Relaxed point defects in Ni13Pd2 (P-1)

Each is one defect in a periodic cell, named by the atoms that it adds and removes. Nearby atoms may have rearranged, and its site needn't be the most stable one. Unless it was free, the lattice is the bulk crystal's, which may come from another functional.

One interstitial H atom (HNi52Pd8, net moment 39.7 μB), relaxed in r2SCAN with the lattice free:
61
Lattice="-6.2018 6.076 0.0015 -0.3799 -0.4752 -9.2852 -2.61 -8.8793 4.6452" pbc="T T T"
Ni -4.326 2.659 -8.411
Pd -2.257 0.977 -8.254
Ni -5.839 1.085 -7.61
Ni -1.048 -0.926 -7.015
Ni -2.478 -2.811 -6.927
Ni -5.132 -2.764 -6.259
Ni -3.898 1.248 -6.329
Ni -5.323 3.282 -6.256
Pd -7.475 1.368 -5.672
Ni -2.92 -7.058 -5.56
Ni -3.07 -0.968 -5.568
Ni -5.423 -0.329 -5.551
Ni -7.086 -2.218 -4.957
Ni -1.05 -2.197 -4.96
Ni -3.136 -3.258 -4.65
Ni -3.288 2.795 -4.64
Ni -5.246 -4.309 -4.344
Ni -5.388 1.74 -4.323
Ni -3.206 -5.556 -3.755
Ni -7.072 -0.128 -3.765
Ni -1.014 -0.123 -3.752
Ni -3.364 0.509 -3.729
Pd -4.982 -1.768 -3.635
Pd -5.158 4.248 -3.625
Ni -7.277 -3.795 -3.049
Ni -8.603 -1.7 -2.967
Ni -2.529 -1.708 -2.956
Ni -7.348 2.303 -3.034
H -5.568 -3.987 -2.591
Ni -3.78 -3.724 -2.367
Ni -3.957 2.349 -2.367
Ni -5.224 -5.638 -2.281
Ni -5.389 0.466 -2.276
Ni -6.656 -1.553 -1.692
Ni -0.594 -1.557 -1.684
Ni -1.842 -5.566 -1.618
Ni -1.979 0.515 -1.609
Pd -4.042 -7.535 -1.027
Pd -4.188 -1.444 -1.035
Ni -5.833 -3.784 -0.862
Ni -8.18 -3.134 -0.881
Ni -2.111 -3.137 -0.879
Ni -5.973 2.298 -0.912
Ni -3.791 -5.03 -0.312
Ni -3.951 1.054 -0.326
Ni -6.058 0.004 -0.004
Ni -8.156 -1.052 0.312
Ni -2.106 -1.049 0.311
Ni -3.782 -2.932 0.877
Ni -6.125 -2.279 0.922
Ni -6.285 3.787 0.903
Pd -1.723 -4.622 1.035
Ni -3.906 -6.574 1.612
Ni -4.067 -0.501 1.599
Ni -5.302 -4.511 1.676
Ni -6.736 -0.448 2.278
Ni -8.136 -2.345 2.363
Ni -3.363 -4.352 2.966
Pd -6.946 -4.252 3.605
Ni -4.882 -5.94 3.76
Ni -2.617 -8.868 4.635

One interstitial B atom (BNi65Pd10, net moment 48.4 μB), relaxed in r2SCAN with the lattice free:
76
Lattice="-0.3889 -0.4705 -9.3202 -2.6226 -8.8547 4.6641 -8.9751 3.2511 4.6546" pbc="T T T"
Ni -0.983 -1.001 -7.056
Ni -2.587 -2.782 -6.945
Ni -3.042 -0.94 -5.551
Ni -5.433 -0.351 -5.544
Ni -1.029 -2.264 -4.963
Ni -3.232 -3.234 -4.665
Ni -5.298 -4.313 -4.305
Ni -7.07 -0.091 -3.765
Ni -1.025 -0.122 -3.77
Ni -3.257 -5.567 -3.742
Ni -3.373 0.525 -3.738
Pd -4.889 -7.893 -3.591
Pd -5.056 -1.815 -3.618
Ni -7.281 -3.733 -3.036
Ni -2.574 -1.692 -2.994
Ni -8.667 -1.598 -2.896
Ni -3.824 -3.723 -2.375
Ni -5.247 -5.618 -2.277
Ni -5.378 0.463 -2.272
B -9.647 0.073 -2.094
Ni -6.537 -7.612 -1.675
Ni -6.678 -1.558 -1.67
Ni -0.62 -1.538 -1.729
Ni -7.934 -5.544 -1.602
Ni -1.897 -5.545 -1.595
Ni -2.013 0.508 -1.626
Ni -7.865 0.603 -1.552
Pd -4.204 -1.444 -1.053
Pd -4.053 -7.517 -1.028
Pd -10.405 -1.569 -0.96
Ni -5.874 -3.782 -0.949
Ni -8.215 -3.124 -0.854
Ni -2.15 -3.109 -0.886
Ni -9.916 -4.968 -0.334
Ni -3.843 -4.995 -0.305
Ni -3.95 1.055 -0.296
Ni -5.938 -6.052 -0.001
Ni -6.033 -0.008 0.029
Ni -8.02 -7.138 0.314
Ni -8.227 -1.014 0.317
Ni -2.145 -1.019 0.303
Ni -3.854 -2.913 0.872
Ni -6.193 -2.289 0.853
Ni -9.85 -2.947 0.969
Pd -7.911 1.471 1.034
Pd -7.84 -4.653 1.055
Pd -1.771 -4.579 1.056
Ni -9.923 -6.481 1.615
Ni -3.975 -6.546 1.617
Ni -10.22 -0.525 1.603
Ni -4.068 -0.503 1.646
Ni -11.396 -4.521 1.691
Ni -5.378 -4.485 1.673
Ni -5.463 1.573 1.698
Ni -6.59 -6.509 2.301
Ni -6.721 -0.458 2.279
Ni -8.104 -2.366 2.354
Ni -9.449 -4.315 3.02
Ni -3.467 -4.333 2.973
Ni -4.885 -2.302 3.012
Ni -8.792 -0.529 3.606
Pd -7.108 1.837 3.623
Ni -2.599 -6.561 3.709
Pd -6.973 -4.225 3.65
Ni -8.589 -6.545 3.763
Ni -10.953 -5.898 3.786
Ni -4.926 -5.935 3.806
Ni -6.773 -1.69 4.376
Ni -2.65 -8.817 4.633
Ni -8.852 -2.732 4.672
Ni -10.959 -3.819 4.999
Ni -9.057 0.99 5.345
Ni -6.562 -5.706 5.575
Ni -8.903 -5.047 5.564
Ni -9.494 -3.239 6.939
Ni -10.924 -5.128 7.019

One interstitial C atom (CNi65Pd10, net moment 47.6 μB), relaxed in r2SCAN with the lattice free:
76
Lattice="-0.3952 -0.4546 -9.2673 -2.6219 -8.8617 4.6512 -9.0231 3.2563 4.6182" pbc="T T T"
Ni -0.945 -0.961 -6.997
Ni -2.227 -2.927 -6.915
Ni -3.079 -1.016 -5.717
Ni -5.416 -0.349 -5.457
Ni -1.059 -2.179 -4.877
Ni -3.182 -3.197 -4.674
Ni -5.332 -4.287 -4.203
Ni -3.237 -5.577 -3.924
Ni -3.346 0.486 -3.853
Ni -7.08 -0.127 -3.676
Pd -5.021 -1.856 -3.555
Ni -0.963 -0.123 -3.62
Pd -4.946 -7.984 -3.534
Ni -7.49 -3.766 -3.1
Ni -1.281 -3.771 -3.002
Ni -8.761 -1.629 -2.978
Ni -2.566 -1.662 -2.923
Ni -3.727 -3.74 -2.365
Ni -4.965 -5.735 -2.283
Ni -5.245 0.375 -2.302
Ni -6.752 -1.566 -1.715
Ni -6.574 -7.597 -1.634
Ni -2.228 -5.667 -1.567
Ni -8.113 -5.575 -1.565
Ni -0.633 -1.531 -1.635
Ni -8.186 0.489 -1.618
Ni -2.082 0.514 -1.579
Ni -5.927 -3.822 -1.267
Pd -4.191 -1.483 -0.966
Pd -4.075 -7.602 -0.932
Pd -10.33 -1.55 -0.949
Ni -8.231 -3.18 -0.807
Ni -2.084 -3.181 -0.748
Ni -10.015 -4.875 -0.252
Ni -4.027 1.142 -0.275
Ni -3.989 -4.82 -0.217
Ni -5.997 -5.974 -0.061
Ni -6.131 0.053 -0.098
Ni -8.186 -1.077 0.321
Ni -8.041 -7.153 0.392
Ni -2.094 -1.096 0.381
Ni -6.077 -2.342 0.622
Pd -7.891 -4.741 1.094
Ni -9.828 -2.868 1.09
Ni -3.725 -2.856 1.053
Pd -7.992 1.319 1.116
Pd -1.875 -4.776 1.154
Ni -10.107 -6.551 1.569
Ni -4.078 -6.529 1.553
Ni -4.133 -0.471 1.57
Ni -11.495 -4.472 1.672
Ni -5.422 -4.403 1.74
Ni -5.502 1.61 1.654
Ni -6.518 -0.534 2.196
Ni -6.5 -6.566 2.263
Ni -7.788 -2.491 2.308
C -9.503 -1.878 2.729
Ni -9.535 -4.399 2.991
Ni -3.46 -4.309 3.015
Ni -4.908 -2.308 3.036
Ni -8.651 -6.597 3.542
Ni -2.589 -6.595 3.493
Ni -8.593 -0.421 3.475
Pd -7.031 -4.38 3.725
Pd -7.092 1.796 3.653
Ni -10.984 -6.004 3.841
Ni -4.904 -5.942 3.847
Ni -6.742 -1.74 4.421
Ni -9.003 -2.651 4.469
Ni -2.651 -8.794 4.599
Ni -11.008 -3.93 5.032
Ni -8.913 -5.116 5.41
Ni -9.026 0.985 5.381
Ni -6.492 -5.685 5.72
Ni -9.44 -3.305 6.861
Ni -10.768 -5.245 6.989

One interstitial Zn atom (Ni65Pd10Zn, net moment 49.5 μB), relaxed in r2SCAN with the lattice free:
76
Lattice="-0.3288 -0.5952 -9.4946 -2.7001 -8.7466 4.6457 -8.984 3.2443 4.8437" pbc="T T T"
Zn -1.148 -1.055 -7.055
Ni -2.728 -2.865 -7.011
Ni -2.507 -6.69 -5.956
Ni -5.431 -0.481 -5.574
Ni -3.127 -1.153 -5.519
Ni -1.017 -2.273 -4.979
Ni -3.058 -3.475 -4.664
Ni -5.275 -4.393 -4.449
Ni -8.737 1.884 -4.136
Ni -3.438 -5.793 -3.898
Ni -3.475 0.438 -3.918
Ni -1.002 -0.175 -3.799
Ni -7.144 -0.076 -3.825
Pd -5.017 -1.947 -3.632
Pd -5.094 -7.913 -3.516
Ni -8.504 -1.85 -3.069
Ni -7.102 -3.812 -3.033
Ni -2.516 -1.821 -3.037
Ni -3.751 -3.848 -2.419
Ni -5.353 -5.592 -2.304
Ni -5.384 0.393 -2.291
Ni -2.435 0.296 -1.873
Ni -2.058 -5.606 -1.824
Ni -7.968 -5.577 -1.703
Ni -6.658 -1.569 -1.702
Ni -0.594 -1.417 -1.663
Ni -6.645 -7.597 -1.631
Ni -8.068 0.495 -1.645
Pd -10.094 -1.332 -1.162
Pd -4.087 -7.478 -1.109
Pd -4.173 -1.531 -1.069
Ni -5.801 -3.748 -0.915
Ni -8.172 -3.122 -0.853
Ni -2.06 -3.191 -0.848
Ni -9.933 -5.085 -0.295
Ni -3.85 -5.044 -0.322
Ni -3.919 0.963 -0.248
Ni -5.976 -6.016 0.014
Ni -6.045 -0.077 0.017
Ni -8.107 -7.048 0.271
Ni -2.076 -1.017 0.284
Ni -8.18 -1.026 0.362
Ni -3.857 -2.969 0.872
Ni -9.953 -2.864 0.873
Ni -6.228 -2.34 0.932
Pd -7.861 -4.552 1.097
Pd -7.918 1.416 1.142
Pd -1.911 -4.747 1.172
Ni -11.412 -4.661 1.63
Ni -3.922 -6.6 1.7
Ni -5.371 -4.517 1.731
Ni -4.027 -0.515 1.733
Ni -5.364 1.49 1.668
Ni -9.625 -6.396 1.872
Ni -9.98 -0.517 1.874
Ni -6.66 -6.485 2.307
Ni -6.67 -0.496 2.329
Ni -8.272 -2.242 2.449
Ni -9.518 -4.27 3.048
Ni -3.515 -4.272 3.087
Ni -4.914 -2.282 3.057
Pd -6.925 1.861 3.525
Pd -7.024 -4.156 3.665
Ni -4.916 -5.993 3.832
Ni -10.995 -5.905 3.838
Ni -8.565 -6.527 3.927
Ni -8.591 -0.299 3.942
Ni -3.337 -7.928 4.105
Ni -6.75 -1.704 4.467
Ni -8.958 -2.641 4.69
Ni -10.992 -3.832 5.047
Ni -6.613 -5.61 5.6
Ni -8.953 -5 5.587
Ni -9.478 0.602 6.015
Ni -9.294 -3.255 7.031
Ni -10.92 -4.979 7.114

One interstitial O atom (Ni65OPd10, net moment 51.1 μB), relaxed in r2SCAN with the lattice free:
76
Lattice="-0.4256 -0.4877 -9.3466 -2.5899 -8.8647 4.6497 -8.9899 3.2906 4.6371" pbc="T T T"
Ni -2.472 -2.874 -7.001
Ni -1.099 -0.939 -7.045
Ni -3.177 -1.034 -5.766
Ni -5.515 -0.351 -5.635
Ni -2.866 -7.039 -5.483
Ni -1.091 -2.221 -5.025
Ni -3.166 -3.285 -4.697
Ni -9.333 2.762 -4.627
Ni -5.247 -4.373 -4.393
Ni -3.8 0.498 -4.073
Ni -7.13 -0.12 -3.836
Ni -0.932 -0.141 -3.818
Ni -9.477 0.5 -3.791
Pd -4.843 -7.847 -3.654
Ni -3.193 -5.545 -3.698
Pd -5.085 -1.845 -3.67
Ni -7.182 -3.754 -3.113
Ni -8.644 -1.726 -3.058
Ni -2.55 -1.814 -2.947
O -2.509 0.026 -2.891
Ni -3.881 -3.728 -2.392
Ni -5.294 -5.608 -2.327
Ni -5.509 0.48 -2.315
Ni -6.563 -7.631 -1.794
Ni -7.91 -5.546 -1.717
Ni -6.71 -1.569 -1.737
Ni -8.143 0.457 -1.665
Ni -1.807 -5.594 -1.619
Ni -0.575 -1.616 -1.641
Pd -10.266 -1.443 -1.089
Pd -4.077 -7.517 -1.05
Ni -8.244 -3.148 -1.003
Pd -4.278 -1.507 -1.012
Ni -5.863 -3.776 -0.941
Ni -2.159 -3.162 -0.907
Ni -9.833 -5.044 -0.355
Ni -3.818 -5.035 -0.36
Ni -3.932 1.04 -0.373
Ni -5.965 -6.075 -0.061
Ni -6.096 -0.006 -0.046
Ni -8.178 -6.969 0.223
Ni -8.173 -1.105 0.268
Ni -2.132 -1.048 0.323
Ni -9.854 -2.939 0.832
Ni -3.765 -2.962 0.894
Ni -6.12 -2.302 0.928
Pd -1.7 -4.645 0.993
Pd -7.73 -4.508 0.96
Pd -7.968 1.426 0.969
Ni -4.151 -0.53 1.535
Ni -10.042 -6.596 1.592
Ni -5.268 -4.584 1.637
Ni -10.134 -0.512 1.576
Ni -5.481 1.56 1.623
Ni -3.59 -6.431 1.701
Ni -11.37 -4.5 1.681
Ni -6.714 -6.479 2.219
Ni -6.784 -0.449 2.232
Ni -8.2 -2.325 2.348
Ni -9.385 -4.391 2.91
Ni -3.341 -4.36 2.991
Ni -4.719 -2.306 3.047
Ni -4.293 -8.196 3.264
Pd -7.126 1.8 3.545
Pd -6.907 -4.21 3.566
Ni -10.946 -5.951 3.698
Ni -4.919 -5.941 3.693
Ni -8.78 -0.525 3.748
Ni -8.577 -6.569 3.772
Ni -6.727 -1.716 4.28
Ni -8.793 -2.831 4.637
Ni -10.887 -3.9 4.877
Ni -6.537 -5.717 5.483
Ni -8.903 -5.086 5.584
Ni -9.532 -3.226 6.914
Ni -10.886 -5.118 7.045

One interstitial Cu atom (CuNi65Pd10, net moment 50.1 μB), relaxed in r2SCAN with the lattice free:
76
Lattice="-0.3289 -0.6144 -9.496 -2.701 -8.7257 4.6268 -8.9819 3.2486 4.8507" pbc="T T T"
Ni -2.359 -2.833 -7.15
Ni -0.725 -1.114 -7.245
Ni -2.597 -0.711 -5.906
Ni -2.712 -6.893 -5.703
Ni -5.325 -0.618 -5.569
Ni -3.753 -2.527 -5.302
Ni -1.043 -2.323 -5.067
Ni -5.201 -4.361 -4.484
Cu -2.496 -4.172 -4.273
Ni -1.073 -0.142 -3.9
Ni -3.525 0.198 -3.857
Ni -7.016 -0.218 -3.806
Ni -9.368 0.387 -3.827
Pd -5.042 -8.12 -3.623
Ni -3.672 -6.017 -3.647
Pd -5.193 -1.971 -3.424
Ni -7.166 -3.882 -3.07
Ni -8.481 -1.873 -3.137
Ni -2.548 -1.922 -3.103
Ni -3.894 -3.868 -2.391
Ni -5.524 -5.582 -2.301
Ni -5.428 0.388 -2.234
Ni -8.061 -5.644 -1.759
Ni -1.911 -5.49 -1.841
Ni -2.149 0.399 -1.769
Ni -6.627 -7.599 -1.701
Ni -0.632 -1.524 -1.729
Ni -6.752 -1.586 -1.567
Ni -8.056 0.429 -1.618
Pd -3.916 -7.321 -1.305
Pd -10.015 -1.477 -1.28
Ni -2.128 -3.176 -0.974
Pd -4.18 -1.515 -1.05
Ni -5.834 -3.823 -0.872
Ni -8.207 -3.243 -0.888
Ni -9.86 -5.06 -0.321
Ni -3.811 -5.002 -0.312
Ni -3.936 0.925 -0.262
Ni -5.854 -6.198 0.037
Ni -6.059 -0.026 0.087
Ni -8.071 -7.123 0.249
Ni -8.193 -1.061 0.342
Ni -2.102 -1.096 0.257
Ni -6.249 -2.314 0.795
Ni -9.891 -2.856 0.874
Ni -3.788 -2.923 0.919
Pd -1.736 -4.574 1.002
Pd -7.782 -4.677 1.059
Pd -7.942 1.436 1.17
Ni -11.301 -4.578 1.633
Ni -9.883 -6.541 1.678
Ni -3.767 -6.481 1.719
Ni -5.295 -4.564 1.676
Ni -4.013 -0.605 1.772
Ni -5.455 1.47 1.809
Ni -9.676 -0.39 1.966
Ni -6.533 -6.586 2.279
Ni -8.16 -2.352 2.424
Ni -6.731 -0.493 2.377
Ni -5.208 -2.461 2.851
Ni -9.448 -4.316 2.99
Ni -3.385 -4.16 3.053
Pd -6.964 -4.284 3.638
Pd -7.115 1.83 3.74
Ni -8.59 -6.498 3.787
Ni -10.964 -5.855 3.849
Ni -4.847 -5.942 3.849
Ni -8.635 -0.518 4.008
Ni -2.765 -8.617 4.538
Ni -6.703 -1.785 4.464
Ni -8.847 -2.812 4.705
Ni -10.972 -3.763 5.055
Ni -6.635 -5.716 5.584
Ni -9.016 -5.075 5.619
Ni -9.464 -3.235 7.029
Ni -11.062 -4.981 7.142

One interstitial He atom (HeNi65Pd10, net moment 50.4 μB), relaxed in r2SCAN with the lattice free:
76
Lattice="-0.409 -0.4784 -9.3224 -2.5918 -8.876 4.6516 -8.9753 3.2873 4.6372" pbc="T T T"
Ni -1.077 -0.946 -7.054
Ni -2.483 -2.837 -6.956
Ni -3.144 -0.996 -5.629
Ni -5.47 -0.336 -5.58
Ni -1.086 -2.197 -4.993
Ni -3.191 -3.254 -4.681
Ni -5.327 -4.272 -4.371
Ni -3.365 -5.568 -4.011
Ni -7.105 -0.149 -3.777
Ni -9.451 0.511 -3.77
Ni -3.41 0.481 -3.758
Ni -1.009 -0.147 -3.715
Pd -4.866 -7.876 -3.629
Pd -5.028 -1.768 -3.64
Ni -7.233 -3.763 -3.019
Ni -8.63 -1.696 -2.951
Ni -2.566 -1.714 -2.973
Ni -3.894 -3.702 -2.408
Ni -5.298 -5.601 -2.31
Ni -5.426 0.471 -2.294
He -2.853 -5.981 -1.983
Ni -6.563 -7.618 -1.733
Ni -6.672 -1.572 -1.688
Ni -0.619 -1.574 -1.692
Ni -7.974 -5.57 -1.635
Ni -8.102 0.491 -1.628
Ni -2.012 0.499 -1.604
Pd -4.16 -7.666 -0.976
Pd -10.301 -1.467 -1.018
Pd -4.201 -1.43 -1.037
Ni -5.848 -3.782 -0.915
Ni -2.159 -3.151 -0.909
Ni -8.215 -3.14 -0.879
Ni -9.905 -4.996 -0.329
Ni -3.844 -4.976 -0.274
Ni -3.98 1.081 -0.326
Ni -5.942 -6.072 -0.042
Ni -6.083 0.013 -0.03
Ni -0.034 -0.014 -0.041
Ni -8.02 -7.153 0.292
Ni -8.186 -1.065 0.316
Ni -2.116 -1.061 0.328
Ni -9.864 -2.909 0.926
Ni -3.771 -2.905 0.887
Ni -6.134 -2.276 0.877
Pd -7.811 -4.656 1.014
Pd -7.957 1.432 0.993
Pd -1.704 -4.62 1.056
Ni -9.984 -6.603 1.587
Ni -3.969 -6.591 1.568
Ni -11.355 -4.605 1.602
Ni -5.337 -4.497 1.647
Ni -4.084 -0.474 1.584
Ni -10.166 -0.435 1.551
Ni -5.5 1.579 1.657
Ni -6.562 -6.547 2.253
Ni -6.716 -0.452 2.252
Ni -8.067 -2.37 2.354
Ni -3.396 -4.343 2.929
Ni -9.436 -4.345 2.96
Ni -4.738 -2.27 3.019
Ni -10.357 -2.106 3.221
Ni -2.575 -6.632 3.625
Pd -6.95 -4.297 3.585
Pd -7.119 1.808 3.617
Ni -8.605 -6.57 3.714
Ni -10.968 -5.921 3.74
Ni -8.68 -0.469 3.726
Ni -4.898 -5.936 3.753
Ni -6.677 -1.765 4.331
Ni -8.715 -2.84 4.732
Ni -10.936 -3.843 4.971
Ni -6.55 -5.718 5.537
Ni -8.892 -5.089 5.539
Ni -9.479 -3.259 6.945
Ni -10.84 -5.187 6.994

One interstitial N atom (NNi65Pd10, net moment 48.3 μB), relaxed in r2SCAN with the lattice free:
76
Lattice="-0.3995 -0.2509 -9.3548 -2.6923 -8.9194 4.894 -8.9922 3.0575 4.5938" pbc="T T T"
Ni -0.78 -0.865 -7.236
Ni -1.89 -2.891 -6.818
Ni -3.15 -0.947 -6.362
Ni -5.335 -0.412 -5.55
Ni -1.369 -1.397 -4.859
Ni -3.314 -2.853 -4.841
Ni -3.309 0.285 -4.151
Ni -5.226 -4.399 -4.089
Ni -3.191 -5.674 -4.014
Pd -5.224 -1.909 -3.507
Ni -1.358 -3.37 -3.431
Pd -5.177 -7.928 -3.334
Ni -7.369 -3.438 -3.283
Ni -7.006 0.198 -3.166
Ni -6.908 -5.829 -3.016
Ni -8.77 -1.569 -2.81
Ni -2.699 -1.529 -2.801
Ni -2.663 -7.529 -2.706
Ni -3.555 -3.769 -2.505
Ni -4.773 0.191 -2.206
Ni -4.64 -5.813 -2.079
Ni -6.756 -1.561 -1.568
Ni -5.896 -3.877 -1.544
Ni -0.684 -1.49 -1.545
Ni -6.697 -7.576 -1.409
Ni -8.566 0.357 -1.38
Ni -2.468 0.355 -1.324
Ni -8.407 -5.727 -1.193
Ni -2.267 -5.596 -1.237
Pd -10.328 -1.854 -0.907
Pd -4.232 -1.791 -0.812
Ni -8.099 -3.317 -0.741
Ni -2.071 -3.189 -0.74
Pd -4.108 -7.772 -0.649
Ni -6.233 0.28 -0.233
Ni -6.058 -5.806 -0.068
Ni -10.232 -4.496 -0.124
Ni -4.117 -4.38 -0.103
Ni -8.114 -1.238 0.425
Ni -2.056 -1.212 0.528
Ni -6.093 -2.562 0.624
Ni -8.036 -7.327 0.665
Pd -8.179 1.194 1.094
Pd -7.998 -4.876 1.236
Pd -1.919 -4.761 1.238
Ni -4.295 -0.293 1.248
Ni -9.791 -2.72 1.327
Ni -10.26 -6.356 1.416
Ni -4.128 -6.268 1.429
Ni -3.715 -2.664 1.567
Ni -3.646 -8.656 1.747
Ni -5.631 1.594 1.784
Ni -5.514 -4.417 1.923
Ni -6.496 -0.664 2.1
Ni -6.328 -6.717 2.25
Ni -7.555 -2.732 2.533
Ni -8.875 -0.761 3.025
Ni -8.709 -6.76 3.137
Ni -2.598 -6.708 3.149
Ni -9.601 -4.479 3.131
N -9.398 -2.561 3.058
Ni -3.493 -4.417 3.172
Ni -5.234 -2.541 3.396
Pd -7.128 1.303 3.796
Ni -10.913 -6.206 3.976
Ni -4.788 -6.195 3.985
Pd -6.968 -4.73 3.95
Ni -7.021 -1.237 4.53
Ni -2.834 -8.607 4.685
Ni -6.95 -7.262 4.651
Ni -8.877 -2.845 4.743
Ni -9.002 0.523 5.228
Ni -8.898 -5.491 5.34
Ni -10.943 -4.212 5.311
Ni -9.218 -3.641 6.929
Ni -10.377 -5.65 7.279

One interstitial Al atom (AlNi65Pd10, net moment 48.9 μB), relaxed in r2SCAN with the lattice free:
76
Lattice="-0.3289 -0.6294 -9.4995 -2.6984 -8.728 4.6143 -8.9797 3.2614 4.8571" pbc="T T T"
Ni -1.008 -1.047 -7.178
Ni -2.454 -2.903 -7.133
Ni -5.396 -0.469 -5.668
Ni -2.927 -1.073 -5.568
Ni -0.99 -2.329 -5.095
Ni -3.06 -9.309 -4.864
Ni -3.127 -3.36 -4.837
Ni -5.251 -4.323 -4.5
Ni -3.304 -5.625 -3.931
Ni -0.976 -0.143 -3.871
Ni -3.351 0.43 -3.902
Pd -4.93 -7.845 -3.758
Ni -7.061 -0.216 -3.788
Pd -5.013 -1.889 -3.697
Ni -2.437 -1.797 -3.198
Ni -7.037 -3.777 -2.982
Ni -8.563 -1.853 -3.024
Ni -7.288 2.08 -2.919
Ni -3.742 -3.774 -2.517
Ni -5.33 -5.516 -2.397
Ni -5.304 0.478 -2.365
Ni -6.596 -7.547 -1.81
Ni -8.122 -5.617 -1.831
Ni -2.041 -5.545 -1.815
Ni -8.472 0.246 -1.845
Ni -2.027 0.497 -1.688
Ni -0.715 -1.511 -1.619
Ni -6.648 -1.448 -1.63
Pd -3.982 -1.404 -1.333
Pd -4.086 -7.436 -1.205
Pd -10.232 -1.572 -1.062
Ni -5.658 -3.566 -0.906
Ni -8.121 -3.227 -0.852
Ni -2.165 -3.168 -0.929
Ni -6.678 0.782 -0.491
Ni -3.83 -4.98 -0.37
Ni -9.91 -5.086 -0.324
Ni -3.98 0.982 -0.272
Ni -6.03 -5.917 -0.171
Ni -8.068 -7.12 0.17
Ni -8.15 -1.05 0.324
Ni -2.156 -0.986 0.29
Ni -5.453 -0.837 0.524
Ni -3.876 -2.755 0.825
Ni -9.897 -2.991 0.891
Pd -1.763 -4.603 1.023
Ni -6.584 -2.669 1.147
Pd -7.97 -4.805 1.179
Pd -8.143 1.354 1.38
Ni -3.812 -6.461 1.633
Ni -5.264 -4.508 1.583
Ni -11.415 -4.555 1.716
Ni -10.088 -0.54 1.741
Ni -5.485 1.402 1.672
Ni -3.671 -0.306 1.891
Ni -6.334 -6.542 2.137
Ni -6.813 -0.538 2.398
Ni -8.452 -2.247 2.497
Ni -3.418 -4.228 2.948
Ni -4.847 -2.152 2.978
Ni -9.59 -4.233 3.095
Al -8.216 -6.075 3.505
Pd -6.87 -3.997 3.514
Ni -2.554 -6.417 3.744
Pd -7.117 1.835 3.744
Ni -10.946 -6.013 3.85
Ni -4.932 -5.788 3.795
Ni -8.781 -0.491 3.932
Ni -6.759 -1.66 4.489
Ni -8.815 -2.832 4.832
Ni -11.012 -3.786 5.048
Ni -6.694 -5.551 5.568
Ni -9.165 -5.19 5.589
Ni -9.2 1.014 5.603
Ni -9.472 -3.246 7.084
Ni -11.081 -4.994 7.189

One interstitial F atom (FNi65Pd10, net moment 51.2 μB), relaxed in r2SCAN with the lattice free:
76
Lattice="-0.4376 -0.4942 -9.3587 -2.5828 -8.8686 4.6462 -8.9948 3.3009 4.6336" pbc="T T T"
Ni -2.497 -2.872 -7.02
Ni -1.139 -0.926 -7.044
Ni -3.191 -1.043 -5.739
Ni -5.546 -0.355 -5.675
Ni -2.841 -7.021 -5.464
Ni -1.106 -2.236 -5.056
Ni -3.17 -3.321 -4.72
Ni -9.323 2.769 -4.606
Ni -5.241 -4.398 -4.407
Ni -3.903 0.526 -4.152
Ni -7.142 -0.112 -3.86
Ni -0.915 -0.174 -3.834
Ni -9.49 0.514 -3.781
Pd -4.837 -7.813 -3.655
Ni -3.187 -5.549 -3.668
Pd -5.066 -1.837 -3.701
Ni -7.172 -3.757 -3.137
Ni -8.648 -1.725 -3.079
Ni -7.484 2.272 -3.052
Ni -2.521 -1.885 -2.99
F -2.638 0.083 -2.806
Ni -3.911 -3.729 -2.394
Ni -5.319 -5.604 -2.335
Ni -5.537 0.482 -2.326
Ni -6.582 -7.642 -1.84
Ni -7.925 -5.552 -1.752
Ni -6.705 -1.584 -1.768
Ni -8.137 0.445 -1.668
Ni -1.77 -5.592 -1.618
Ni -0.586 -1.597 -1.645
Ni -8.259 -3.158 -1.05
Pd -10.277 -1.447 -1.113
Pd -4.129 -7.549 -1.018
Pd -4.282 -1.509 -1.023
Ni -5.861 -3.77 -0.935
Ni -2.162 -3.158 -0.927
Ni -3.812 -5.068 -0.381
Ni -9.831 -5.045 -0.375
Ni -3.923 1.045 -0.379
Ni -6 -6.072 -0.079
Ni -6.093 -0.026 -0.056
Ni -8.227 -6.929 0.205
Ni -8.163 -1.143 0.236
Ni -2.127 -1.036 0.312
Ni -9.857 -2.944 0.814
Pd -7.728 -4.469 0.94
Ni -3.763 -2.979 0.873
Pd -1.683 -4.633 0.97
Ni -6.112 -2.31 0.952
Pd -7.993 1.392 0.956
Ni -4.145 -0.537 1.523
Ni -5.256 -4.615 1.612
Ni -10.105 -0.505 1.562
Ni -5.496 1.559 1.599
Ni -3.532 -6.432 1.711
Ni -11.376 -4.484 1.712
Ni -6.782 -6.447 2.218
Ni -6.803 -0.448 2.22
Ni -8.226 -2.306 2.349
Ni -9.368 -4.411 2.906
Ni -3.337 -4.37 2.975
Ni -4.696 -2.32 3.047
Ni -4.17 -8.159 3.321
Pd -6.883 -4.178 3.541
Pd -7.137 1.81 3.522
Ni -10.962 -5.958 3.697
Ni -4.938 -5.953 3.655
Ni -8.592 -6.59 3.785
Ni -8.759 -0.502 3.771
Ni -6.718 -1.708 4.273
Ni -8.782 -2.836 4.638
Ni -10.891 -3.892 4.841
Ni -6.542 -5.708 5.459
Ni -8.909 -5.08 5.569
Ni -9.546 -3.218 6.897
Ni -10.895 -5.106 7.034
